Relaxed structures from a DFT study of these cases:
- the etch reaction HfF4(s) + 4 Hhfac(g) → Hf(hfac)4(g) + 4 HF(g) of bulk HfF4 (C2/c)
- a top Hf atom (originally bonded to 6 F) carrying 3 hfac (the surface has 3 F fewer) on HfF4(100)
- a top Hf atom (originally bonded to 6 F) carrying 4 hfac (the surface has 4 F fewer) on HfF4(100)
- the reaction Hf(hfac)3* + F* + Hhfac(g) → Hf(hfac)4* + HF(g) at a top Hf atom (originally bonded to 6 F) on HfF4(100)
- the reaction Hf(hfac)4* → Hf vacancy + Hf(hfac)4(g) at a top Hf atom (originally bonded to 6 F) on HfF4(100)
- the reaction Hf* + 4 F* → Hf vacancy + HfF4(g) at a top Hf atom (originally bonded to 6 F) on HfF4(100)
- the reaction Hf* + 4 F* + 4 Hhfac(g) → Hf vacancy + Hf(hfac)4(g) + 4 HF(g) at a top Hf atom (originally bonded to 6 F) on HfF4(100)

They can include metastable forms and reference structures, such as a clean host or a free molecule. Learned potentials proposed many of the starting structures, and made any amorphous part.

A slab (C20F148H4Hf32O8), relaxed in r2SCAN+rVV10 with the first 54 atoms held:
212
Lattice="12.5099 0 0 -3.1301 12.1119 0 0 0 32.5" pbc="T T F"
F 6.862 3.337 6
F -0.847 4.198 6.009
F -0.958 9.393 6
F 3.844 10.254 6.009
F 12.185 1.041 6.611
F 3.534 3.062 6.595
F 4.365 7.097 6.611
F 8.224 9.118 6.595
F 9.27 5.714 6.898
F 1.45 11.769 6.898
F 7.005 0.626 7.086
F -0.815 6.682 7.086
F 9.272 3.13 7.294
F 1.452 9.186 7.294
Hf 7.364 2.529 7.61
Hf 10.753 4.718 7.566
Hf -0.456 8.585 7.61
Hf 2.933 10.774 7.566
F 1.586 2.205 8.095
F 6.276 8.261 8.095
F 4.196 5.037 8.199
F 8.885 11.093 8.199
F 5.468 2.561 8.308
F 10.158 8.617 8.308
F 11.482 2.902 8.389
F 3.661 8.958 8.389
Hf -0.117 1.059 8.47
Hf 3.429 3.119 8.461
Hf 4.573 7.115 8.47
Hf 8.118 9.175 8.461
F 7.421 4.031 8.985
F -0.319 5.206 9.028
F -0.399 10.087 8.985
F 4.371 11.262 9.028
F 1.973 4.347 9.243
F 6.662 10.404 9.243
F 10.512 0.708 9.254
F 3.602 1.217 9.28
F 8.157 1.512 9.276
F 6.129 6.044 9.302
F 2.691 6.764 9.254
F 8.292 7.274 9.28
F 0.337 7.568 9.277
F -1.691 12.1 9.302
F 9.638 5.04 9.384
F 1.818 11.096 9.384
F 0.243 1.979 10.409
F 4.248 3.604 10.396
Hf 7.881 5.522 10.368
Hf 1.084 5.927 10.354
F 4.932 8.034 10.41
F 8.938 9.661 10.396
Hf 0.06 11.578 10.368
Hf 5.774 11.983 10.354
F 7.159 0.343 11.413
F 8.655 3.855 11.383
F 6.281 4.605 11.404
F 2.767 5.402 11.427
F -0.65 6.334 11.416
F -1.514 10.626 11.412
F 7.454 11.443 11.416
F 4.7 0.382 11.474
F 2.293 0.906 11.527
F 0.608 4.199 11.476
F 6.965 6.991 11.497
F 1.655 7.597 11.479
F 0.878 10.009 11.503
F 5.28 10.262 11.458
F 9.419 1.49 11.558
F 9.315 6.433 11.562
F 0.009 0.368 12.278
Hf 0.903 2.282 12.345
F 2.775 3.062 12.342
Hf 4.366 4.42 12.319
Hf 5.607 8.32 12.328
Hf 9.093 10.476 12.294
F 4.674 6.452 12.364
F 7.471 9.149 12.359
F 3.612 8.637 12.747
F 9.844 8.626 12.727
F 5.159 2.55 12.759
F 11.424 2.531 12.77
F 10.414 4.735 12.934
F -0.271 8.139 12.949
Hf 5.966 0.697 13.094
Hf 9.414 2.922 13.093
Hf 10.675 6.774 13.143
Hf 1.608 8.893 13.129
F 7.536 2.094 13.223
F 2.515 10.801 13.189
F 8.113 4.37 13.799
F 4.566 11.816 13.837
F 3.951 0.492 13.854
F 5.671 4.744 13.871
F -2.104 10.822 13.942
F 1.505 1.189 14.009
F 0.925 3.596 14.012
F 3.149 4.816 13.995
F 1.807 7.014 13.974
F 6.377 7.25 13.996
F 5.631 9.638 13.952
F 7.888 11 13.954
F 9.744 1.061 14.094
F -0.318 5.799 14.129
F 0.292 10.15 14.128
F 8.925 6.608 14.214
F 10.094 3.36 15.025
F -1.567 7.801 14.982
Hf 6.154 11.338 15.015
F 6.047 1.13 15.096
Hf 7.081 5.651 15.1
F 2.42 9.16 15.127
Hf -0.642 11.795 15.065
Hf 1.474 5.265 15.205
F 6.881 3.564 15.779
F 2.851 1.405 16.099
F 7.011 9.824 16.084
F 4.498 10.377 16.119
F 1.148 11.408 16.13
F 8.325 0.629 16.218
F 5.578 5.665 16.244
F 2.852 6.131 16.2
F -0.214 4.44 16.296
F 0.521 6.839 16.301
F -0.987 10.115 16.293
F -2.343 12.1 16.296
F 10.677 0.1 16.366
F 8.658 5.185 16.383
F 7.4 7.316 16.451
F 2.172 3.754 16.562
Hf 6.938 1.946 16.942
Hf 10.362 4.211 16.949
Hf -0.895 8.154 16.928
Hf 2.627 10.253 16.881
F 4.95 2.458 17.041
F 9.616 8.685 17.017
F 10.734 6.251 17.142
F 11.303 2.332 17.213
F 8.801 2.83 17.238
F 1.002 9.047 17.283
F 6.216 0.038 17.485
F 4.284 7.639 17.599
Hf 12.036 0.564 17.806
Hf 7.691 8.773 17.8
Hf 3.126 2.472 17.968
F 1.094 1.825 18.131
F 8.452 10.673 18.163
O 4.081 4.52 18.267
F 3.367 0.604 18.364
C 3.548 5.579 18.605
F 6.076 9.387 18.591
F 3.038 9.769 18.642
F 5.737 6.504 18.744
C 4.447 6.845 18.667
F 6.939 2.192 18.817
F 10.361 4.223 18.822
F -0.969 8.202 18.816
C 2.219 5.695 19.118
F -1.931 11.512 19.146
H 1.746 6.664 19.207
F 8.323 7.782 19.277
F 11.326 0.824 19.544
F 4.424 2.401 19.626
O 2.237 3.426 19.815
C 1.686 4.616 19.754
F 4.142 7.541 19.762
F 7.796 4.836 19.991
F -0.355 5.758 20.076
F -0.29 3.626 20.545
C -1.811 11.23 20.517
C 0.396 4.774 20.563
F -0.787 10.417 20.624
F 9.586 10.613 20.874
O 2.701 0.929 21.033
C 7.938 4.369 21.232
C 1.565 0.433 21.264
F 3.35 10.844 21.276
O 5.71 3.677 21.396
F 9.188 3.93 21.391
C 6.897 3.273 21.502
Hf 3.793 2.691 21.556
C 7.309 1.985 21.836
F 2.386 7.218 21.808
O 5.116 1.074 21.882
H 8.36 1.762 21.908
O 3.463 4.794 21.911
F 0.647 5.058 21.855
C 6.374 0.974 21.983
C 0.603 0.94 22.117
F 7.74 5.385 22.087
H 12.162 0.446 22.243
C 3.708 11.652 22.274
F 5.036 11.572 22.427
F 4.366 7.681 22.562
O 1.972 2.761 22.749
C 0.908 2.098 22.83
C 3.239 6.996 22.802
C 3.579 5.499 22.95
F 11.201 2.815 23.249
F 3.134 11.208 23.401
O 4.396 2.818 23.612
C -0.13 2.603 23.849
F 2.7 7.475 23.931
C 4.027 5.086 24.202
F 0.263 3.726 24.434
C 4.412 3.774 24.434
F -0.316 1.67 24.8
H 4.082 5.805 25.003
F 6.152 2.843 25.712
C 4.924 3.365 25.82
F 4.118 2.433 26.344
F 4.981 4.395 26.67

A slab (C20F148H4Hf32O8), relaxed in r2SCAN+rVV10 with the first 54 atoms held:
212
Lattice="12.5099 0 0 -3.1301 12.1119 0 0 0 32.5" pbc="T T F"
F 6.862 3.337 6
F -0.847 4.198 6.009
F -0.958 9.393 6
F 3.844 10.254 6.009
F 12.185 1.041 6.611
F 3.534 3.062 6.595
F 4.365 7.097 6.611
F 8.224 9.118 6.595
F 9.27 5.714 6.898
F 1.45 11.769 6.898
F 7.005 0.626 7.086
F -0.815 6.682 7.086
F 9.272 3.13 7.294
F 1.452 9.186 7.294
Hf 7.364 2.529 7.61
Hf 10.753 4.718 7.566
Hf -0.456 8.585 7.61
Hf 2.933 10.774 7.566
F 1.586 2.205 8.095
F 6.276 8.261 8.095
F 4.196 5.037 8.199
F 8.885 11.093 8.199
F 5.468 2.561 8.308
F 10.158 8.617 8.308
F 11.482 2.902 8.389
F 3.661 8.958 8.389
Hf -0.117 1.059 8.47
Hf 3.429 3.119 8.461
Hf 4.573 7.115 8.47
Hf 8.118 9.175 8.461
F 7.421 4.031 8.985
F -0.319 5.206 9.028
F -0.399 10.087 8.985
F 4.371 11.262 9.028
F 1.973 4.347 9.243
F 6.662 10.404 9.243
F 10.512 0.708 9.254
F 3.602 1.217 9.28
F 8.157 1.512 9.276
F 6.129 6.044 9.302
F 2.691 6.764 9.254
F 8.292 7.274 9.28
F 0.337 7.568 9.277
F -1.691 12.1 9.302
F 9.638 5.04 9.384
F 1.818 11.096 9.384
F 0.243 1.979 10.409
F 4.248 3.604 10.396
Hf 7.881 5.522 10.368
Hf 1.084 5.927 10.354
F 4.932 8.034 10.41
F 8.938 9.661 10.396
Hf 0.06 11.578 10.368
Hf 5.774 11.983 10.354
F 7.155 0.325 11.443
F 8.656 3.867 11.395
F 0.618 4.165 11.362
F 6.278 4.603 11.412
F 2.763 5.392 11.444
F -1.508 10.652 11.405
F 7.467 11.459 11.414
F 4.687 0.354 11.513
F 2.313 0.965 11.492
F -0.632 6.299 11.451
F 6.971 6.991 11.498
F 1.67 7.584 11.5
F 0.88 9.992 11.502
F 5.292 10.26 11.456
F 9.391 1.488 11.557
F 9.322 6.433 11.558
F 0.035 0.372 12.298
Hf 0.898 2.283 12.315
Hf 4.382 4.427 12.327
Hf 5.615 8.324 12.341
Hf 9.086 10.483 12.295
F 4.686 6.451 12.351
F 7.479 9.147 12.356
F 2.772 3.112 12.46
F 5.162 2.543 12.741
F 11.399 2.508 12.71
F 9.854 8.632 12.695
F 3.613 8.627 12.759
F -0.255 8.108 12.939
F 10.418 4.741 12.961
Hf 5.966 0.695 13.132
Hf 9.408 2.921 13.106
Hf 1.608 8.894 13.129
F 7.533 2.097 13.242
Hf 10.647 6.79 13.152
F 2.5 10.794 13.212
F 0.719 3.806 13.76
F 8.101 4.386 13.811
F 3.945 0.501 13.918
F 5.652 4.732 13.908
F 5.641 9.66 13.946
F -2.079 10.806 13.901
F 4.529 11.831 13.925
F 1.581 1.254 13.994
F 3.167 4.99 14.043
F 1.8 6.997 14.036
F 6.372 7.233 14.004
F 7.904 10.987 13.962
F 9.753 1.04 14.086
F 0.276 10.111 14.131
F -0.4 5.853 14.248
F 8.924 6.628 14.226
F 10.067 3.335 15.025
F -1.548 7.878 14.966
F 5.999 1.228 15.125
Hf 1.389 5.198 15.102
F 2.476 9.119 15.126
Hf 6.187 11.347 15.075
Hf -0.676 11.756 15.082
Hf 7.092 5.651 15.16
F 2.179 3.232 15.48
F 6.88 3.596 15.828
F 0.67 0.128 16.018
F 7.021 9.756 16.08
F 4.543 10.403 16.141
F 1.174 11.316 16.058
F 8.309 0.702 16.218
F -0.1 4.321 16.266
F 5.549 5.705 16.284
F 0.722 6.808 16.309
F -1.023 10.132 16.322
F 8.704 5.145 16.395
F 7.458 7.295 16.429
F 7.521 12.104 16.444
F 2.923 1.073 16.537
F 2.488 4.975 16.918
F 10.858 6.167 16.942
Hf -0.84 8.106 16.918
Hf 2.666 10.229 16.866
Hf 6.902 1.969 16.977
F 4.836 2.665 17.016
Hf 10.412 4.116 16.988
F 11.289 2.27 17.071
F 9.676 8.639 17.063
F 1.008 9.063 17.282
F 6.128 0.052 17.443
F 8.751 2.861 17.402
Hf 2.874 2.97 17.378
Hf 7.728 8.746 17.82
Hf 12.178 0.507 17.851
F 1.103 2.222 17.925
F 8.368 10.644 18.294
F 2.995 6.966 18.589
F 6.007 9.067 18.552
F 3.212 9.697 18.565
F -1.868 11.865 18.575
F 6.641 2.215 18.813
F 10.677 4.257 18.832
F -0.962 7.977 18.779
F 8.431 0.017 19.051
F 3.248 3.449 19.162
F 6.788 5.043 19.212
F 8.282 7.533 19.157
F 11.357 1.101 19.447
F 1.456 5.752 19.518
C 2.262 6.811 19.706
F 1.492 7.89 19.852
F 8.329 4.021 20.34
C 8.072 0.009 20.372
C 7.152 4.639 20.439
F 3.627 11.983 20.435
F 9.854 9.485 20.558
F 8.416 1.192 20.881
F 6.235 3.756 20.875
C 3.176 6.676 20.925
O 3.926 7.674 21.062
C 5.679 10.977 21.083
H 7.517 12.085 21.07
O 6.217 6.603 21.278
C 7.046 11.141 21.288
O 4.984 9.972 21.372
H 2.423 4.749 21.472
C 7.157 5.786 21.452
C 7.807 10.025 21.6
C 9.338 10.131 21.618
F -2.756 11.401 21.571
C 3.079 5.559 21.744
O 7.369 8.864 21.814
H 8.848 5.011 22.507
C 8.047 5.733 22.518
Hf 5.432 8.179 22.518
F 9.827 9.566 22.723
F 1.079 9.961 22.829
C 3.8 5.502 22.932
F 2.834 3.354 23.343
O 4.579 6.378 23.39
O 3.542 8.775 23.407
C 7.84 6.519 23.648
C 3.688 4.262 23.827
O 6.911 7.344 23.846
F 4.895 3.681 23.932
O 5.951 9.759 23.918
C 3.132 9.828 23.962
F 9.555 0.628 24.081
C 1.603 9.914 24.061
C 5.307 10.709 24.435
C 3.924 10.854 24.468
F 9.799 5.532 24.599
F 1.119 8.834 24.68
F 1.199 11 24.729
C 8.786 6.373 24.848
H 3.474 11.709 24.945
C 6.177 11.823 25.039
F 3.285 4.604 25.054
F 9.302 7.563 25.168
F 7.34 11.352 25.473
F 8.112 5.909 25.907
F 8.691 0.335 26.049

A slab (C20F148H4Hf32O8), relaxed in r2SCAN+rVV10 with the first 54 atoms held:
212
Lattice="12.5099 0 0 -3.1301 12.1119 0 0 0 32.5" pbc="T T F"
F 6.862 3.337 6
F -0.847 4.198 6.009
F -0.958 9.393 6
F 3.844 10.254 6.009
F 12.185 1.041 6.611
F 3.534 3.062 6.595
F 4.365 7.097 6.611
F 8.224 9.118 6.595
F 9.27 5.714 6.898
F 1.45 11.769 6.898
F 7.005 0.626 7.086
F -0.815 6.682 7.086
F 9.272 3.13 7.294
F 1.452 9.186 7.294
Hf 7.364 2.529 7.61
Hf 10.753 4.718 7.566
Hf -0.456 8.585 7.61
Hf 2.933 10.774 7.566
F 1.586 2.205 8.095
F 6.276 8.261 8.095
F 4.196 5.037 8.199
F 8.885 11.093 8.199
F 5.468 2.561 8.308
F 10.158 8.617 8.308
F 11.482 2.902 8.389
F 3.661 8.958 8.389
Hf -0.117 1.059 8.47
Hf 3.429 3.119 8.461
Hf 4.573 7.115 8.47
Hf 8.118 9.175 8.461
F 7.421 4.031 8.985
F -0.319 5.206 9.028
F -0.399 10.087 8.985
F 4.371 11.262 9.028
F 1.973 4.347 9.243
F 6.662 10.404 9.243
F 10.512 0.708 9.254
F 3.602 1.217 9.28
F 8.157 1.512 9.276
F 6.129 6.044 9.302
F 2.691 6.764 9.254
F 8.292 7.274 9.28
F 0.337 7.568 9.277
F -1.691 12.1 9.302
F 9.638 5.04 9.384
F 1.818 11.096 9.384
F 0.243 1.979 10.409
F 4.248 3.604 10.396
Hf 7.881 5.522 10.368
Hf 1.084 5.927 10.354
F 4.932 8.034 10.41
F 8.938 9.661 10.396
Hf 0.06 11.578 10.368
Hf 5.774 11.983 10.354
F 7.156 0.337 11.425
F 8.664 3.873 11.396
F 0.617 4.169 11.365
F 6.28 4.6 11.408
F 2.763 5.393 11.444
F -1.514 10.66 11.406
F 7.461 11.457 11.424
F 4.682 0.362 11.503
F 2.31 0.967 11.487
F 9.399 1.501 11.538
F -0.635 6.309 11.459
F 6.971 6.985 11.507
F 1.661 7.574 11.517
F 0.868 9.978 11.491
F 5.286 10.259 11.456
F 9.326 6.43 11.558
F 0.026 0.379 12.308
Hf 0.904 2.282 12.317
Hf 4.379 4.427 12.321
F 4.687 6.448 12.348
Hf 5.613 8.326 12.341
Hf 9.087 10.485 12.302
F 7.48 9.141 12.356
F 2.775 3.113 12.451
F 5.168 2.549 12.728
F 11.407 2.525 12.705
F 9.868 8.632 12.693
F 3.615 8.612 12.778
F 10.417 4.74 12.984
F -0.247 8.088 13.003
Hf 5.966 0.696 13.118
Hf 9.415 2.911 13.099
Hf 1.612 8.903 13.141
F 7.542 2.098 13.229
Hf 10.642 6.785 13.154
F 2.516 10.795 13.154
F 0.732 3.812 13.767
F 8.112 4.377 13.807
F 3.973 0.503 13.92
F 5.656 4.737 13.897
F 5.633 9.669 13.939
F -2.088 10.821 13.903
F 4.531 11.844 13.892
F 9.785 1.015 14.025
F 1.616 1.256 13.982
F 6.354 7.243 14.016
F 7.905 10.958 13.975
F 3.166 4.963 14.064
F 1.817 6.989 14.065
F 0.256 10.158 14.058
F 8.89 6.637 14.202
F -0.408 5.848 14.269
F 10.071 3.287 15.044
F -1.609 7.846 14.999
F 5.993 1.266 15.099
Hf 1.387 5.206 15.117
Hf 7.089 5.645 15.134
F 2.377 9.191 15.112
Hf 6.167 11.36 15.054
Hf -0.638 11.746 15.082
F 2.133 3.228 15.528
F 6.882 3.601 15.795
F 0.69 0.156 15.992
F 8.381 0.812 16.12
F 6.988 9.752 16.081
F 4.54 10.507 16.132
F 1.176 11.248 16.086
F -0.119 4.303 16.287
F 5.567 5.688 16.287
F 0.685 6.804 16.323
F -1.068 10.084 16.262
F 8.716 5.143 16.361
F 7.541 12.099 16.434
F 2.967 1.078 16.505
F 7.455 7.272 16.459
Hf 6.906 1.966 16.932
Hf -0.877 8.089 16.925
F 4.832 2.7 17.033
Hf 10.399 4.102 16.995
F 2.471 4.983 16.95
F 10.842 6.151 16.985
Hf 2.684 10.118 16.982
F 11.278 2.258 17.213
F 9.635 8.618 17.162
F 0.908 9.045 17.339
F 6.286 0.063 17.358
F 8.739 2.882 17.408
Hf 2.878 2.96 17.391
F 3.487 8.498 17.527
Hf 12.208 0.451 17.822
Hf 7.655 8.758 17.798
F 1.145 2.107 17.957
F 8.305 10.628 18.298
F -1.86 11.651 18.434
F 5.958 9.163 18.579
F 6.65 2.283 18.77
F -0.974 7.946 18.812
F 10.546 4.284 18.858
F 8.681 0.33 18.999
O 2.251 10.562 19.004
F 3.74 0.535 19.168
F 3.135 3.518 19.176
F 5.832 4.922 19.172
F 8.121 7.681 19.302
F 11.578 0.918 19.554
F 0.975 6.09 19.928
C 1.328 10.484 19.856
C 0.682 11.832 20.235
C 8.508 0.309 20.348
C 6.166 4.579 20.41
F 7.482 4.342 20.458
O 2.96 8.177 20.515
C 0.889 9.324 20.484
F 7.232 0.553 20.615
C 1.695 8.204 20.625
F 5.514 3.462 20.762
F -0.525 11.697 20.77
F 9.249 1.271 20.879
H -0.112 9.297 20.89
F 9.684 9.641 20.888
O 4.774 10.23 20.931
C 5.757 11.032 20.869
O 5.054 6.599 21.011
C 1.065 6.858 21.02
H 7.829 11.505 21.047
F 4.604 0.314 21.143
C 7.072 10.746 21.184
C 5.789 5.665 21.425
F -0.145 6.995 21.557
C 7.422 9.46 21.597
O 6.63 8.503 21.799
F 1.849 6.219 21.906
Hf 4.493 8.428 21.913
C 8.908 9.175 21.876
F 9.144 7.883 22.041
C 6.212 5.464 22.742
H 6.868 4.639 22.971
O 2.724 8.754 23.041
F 9.263 9.818 23.007
O 5.113 9.813 23.498
O 4.862 7.202 23.602
F 0.185 9.56 23.745
C 5.669 6.231 23.751
C 2.46 9.184 24.205
F 0.73 7.641 24.593
C 1.002 8.949 24.614
C 4.623 10.124 24.609
F 8.919 0.03 24.906
C 3.334 9.828 25.059
C 5.976 5.926 25.217
F 6.872 4.946 25.359
C 5.571 10.954 25.486
F 6.742 10.328 25.613
F 6.457 7.025 25.814
F 0.738 9.416 25.837
F 4.854 5.567 25.855
H 3.007 10.153 26.033
F 5.072 11.17 26.708

A slab (C20F148H4Hf32O8), relaxed in r2SCAN+rVV10 with the first 54 atoms held:
212
Lattice="12.5099 0 0 -3.1301 12.1119 0 0 0 32.5" pbc="T T F"
F 6.862 3.337 6
F -0.847 4.198 6.009
F -0.958 9.393 6
F 3.844 10.254 6.009
F 12.185 1.041 6.611
F 3.534 3.062 6.595
F 4.365 7.097 6.611
F 8.224 9.118 6.595
F 9.27 5.714 6.898
F 1.45 11.769 6.898
F 7.005 0.626 7.086
F -0.815 6.682 7.086
F 9.272 3.13 7.294
F 1.452 9.186 7.294
Hf 7.364 2.529 7.61
Hf 10.753 4.718 7.566
Hf -0.456 8.585 7.61
Hf 2.933 10.774 7.566
F 1.586 2.205 8.095
F 6.276 8.261 8.095
F 4.196 5.037 8.199
F 8.885 11.093 8.199
F 5.468 2.561 8.308
F 10.158 8.617 8.308
F 11.482 2.902 8.389
F 3.661 8.958 8.389
Hf -0.117 1.059 8.47
Hf 3.429 3.119 8.461
Hf 4.573 7.115 8.47
Hf 8.118 9.175 8.461
F 7.421 4.031 8.985
F -0.319 5.206 9.028
F -0.399 10.087 8.985
F 4.371 11.262 9.028
F 1.973 4.347 9.243
F 6.662 10.404 9.243
F 10.512 0.708 9.254
F 3.602 1.217 9.28
F 8.157 1.512 9.276
F 6.129 6.044 9.302
F 2.691 6.764 9.254
F 8.292 7.274 9.28
F 0.337 7.568 9.277
F -1.691 12.1 9.302
F 9.638 5.04 9.384
F 1.818 11.096 9.384
F 0.243 1.979 10.409
F 4.248 3.604 10.396
Hf 7.881 5.522 10.368
Hf 1.084 5.927 10.354
F 4.932 8.034 10.41
F 8.938 9.661 10.396
Hf 0.06 11.578 10.368
Hf 5.774 11.983 10.354
F 7.159 0.342 11.413
F 8.657 3.856 11.384
F 6.281 4.604 11.403
F 2.767 5.402 11.427
F -0.65 6.336 11.416
F -1.515 10.627 11.412
F 7.455 11.443 11.416
F 4.699 0.382 11.474
F 2.293 0.906 11.528
F 0.608 4.199 11.475
F 6.965 6.99 11.498
F 1.654 7.597 11.479
F 0.877 10.008 11.502
F 5.281 10.262 11.458
F 9.419 1.49 11.558
F 9.317 6.434 11.56
F 0.008 0.368 12.28
Hf 0.903 2.282 12.345
F 2.776 3.062 12.341
Hf 4.367 4.42 12.318
Hf 5.607 8.32 12.329
Hf 9.093 10.476 12.294
F 4.674 6.451 12.363
F 7.471 9.148 12.358
F 3.612 8.637 12.746
F 9.845 8.627 12.728
F 5.16 2.55 12.757
F 11.424 2.533 12.769
F 10.412 4.736 12.938
F -0.271 8.139 12.955
Hf 5.966 0.697 13.094
Hf 9.414 2.921 13.094
Hf 10.674 6.774 13.142
Hf 1.608 8.894 13.129
F 7.537 2.093 13.223
F 2.516 10.801 13.185
F 8.113 4.368 13.8
F 4.565 11.816 13.841
F 3.954 0.493 13.857
F 5.672 4.744 13.87
F -2.104 10.823 13.943
F 1.507 1.189 14.01
F 0.925 3.595 14.011
F 3.149 4.816 13.994
F 1.81 7.014 13.973
F 6.374 7.252 13.997
F 5.631 9.639 13.951
F 7.888 10.998 13.955
F 9.745 1.057 14.093
F -0.313 5.798 14.122
F 0.292 10.155 14.124
F 8.917 6.61 14.206
F 10.092 3.356 15.026
F -1.573 7.788 14.987
Hf 6.154 11.337 15.016
F 6.047 1.135 15.096
Hf 7.082 5.652 15.1
F 2.418 9.162 15.126
Hf -0.642 11.794 15.065
Hf 1.473 5.267 15.201
F 6.882 3.57 15.784
F 2.852 1.405 16.102
F 7.011 9.821 16.084
F 4.497 10.376 16.122
F 1.144 11.406 16.135
F 8.327 0.631 16.218
F 5.575 5.673 16.239
F 2.85 6.135 16.198
F -0.218 4.44 16.289
F 0.517 6.837 16.299
F -0.988 10.107 16.286
F -2.338 12.099 16.299
F 10.679 0.093 16.369
F 8.666 5.189 16.378
F 7.402 7.314 16.455
F 2.169 3.756 16.557
Hf 6.938 1.946 16.94
Hf -0.897 8.151 16.931
Hf 2.626 10.252 16.883
F 4.949 2.463 17.036
Hf 10.363 4.207 16.951
F 9.614 8.681 17.016
F 11.305 2.326 17.2
F 8.798 2.832 17.241
F 10.738 6.247 17.164
F 1.001 9.042 17.282
F 6.213 0.038 17.478
F 4.276 7.655 17.59
Hf 12.04 0.564 17.808
Hf 7.691 8.774 17.803
Hf 3.127 2.48 17.964
F 1.092 1.834 18.132
F 8.459 10.671 18.167
O 4.078 4.533 18.256
F 3.366 0.615 18.372
C 3.544 5.591 18.593
F 6.076 9.393 18.59
F 3.029 9.777 18.649
F 5.73 6.523 18.734
C 4.44 6.859 18.657
F 6.936 2.177 18.816
F 10.375 4.196 18.824
F -0.973 8.217 18.819
C 2.214 5.705 19.108
F -1.919 11.524 19.138
H 1.739 6.673 19.192
F 8.321 7.787 19.283
F 11.322 0.826 19.542
F 4.429 2.422 19.613
C 1.685 4.629 19.749
O 2.241 3.44 19.816
F 7.796 4.864 19.819
F 4.132 7.552 19.752
F -0.363 5.761 20.048
C -1.749 11.24 20.505
F -0.286 3.639 20.556
C 0.393 4.791 20.554
F -0.704 10.451 20.576
F 9.672 10.596 20.889
O 2.759 0.938 21.057
C 7.873 4.571 21.121
F 3.551 11.023 21.19
C 1.615 0.446 21.254
O 5.678 3.792 21.348
F 9.133 4.24 21.415
Hf 3.805 2.737 21.544
C 6.884 3.443 21.45
C 7.354 2.181 21.798
F 0.639 5.101 21.84
F 7.554 5.67 21.817
F 2.37 7.262 21.81
C 6.463 1.128 21.944
O 5.202 1.173 21.853
H 8.415 2.004 21.864
O 3.434 4.833 21.911
C 0.627 0.958 22.072
H 12.183 0.464 22.173
C 3.865 11.825 22.209
F 5.195 11.806 22.366
F 4.36 7.717 22.543
O 1.972 2.787 22.734
C 0.912 2.116 22.794
C 3.232 7.039 22.796
C 3.568 5.541 22.944
F 11.169 2.718 23.217
F 3.309 11.328 23.323
O 4.405 2.865 23.595
C -0.143 2.6 23.806
F 2.706 7.524 23.93
C 4.035 5.131 24.191
F 0.187 3.766 24.346
C 4.425 3.821 24.419
F -0.258 1.693 24.793
H 4.099 5.851 24.991
F 6.199 2.931 25.676
C 4.956 3.411 25.798
F 4.184 2.449 26.316
F 4.985 4.433 26.659
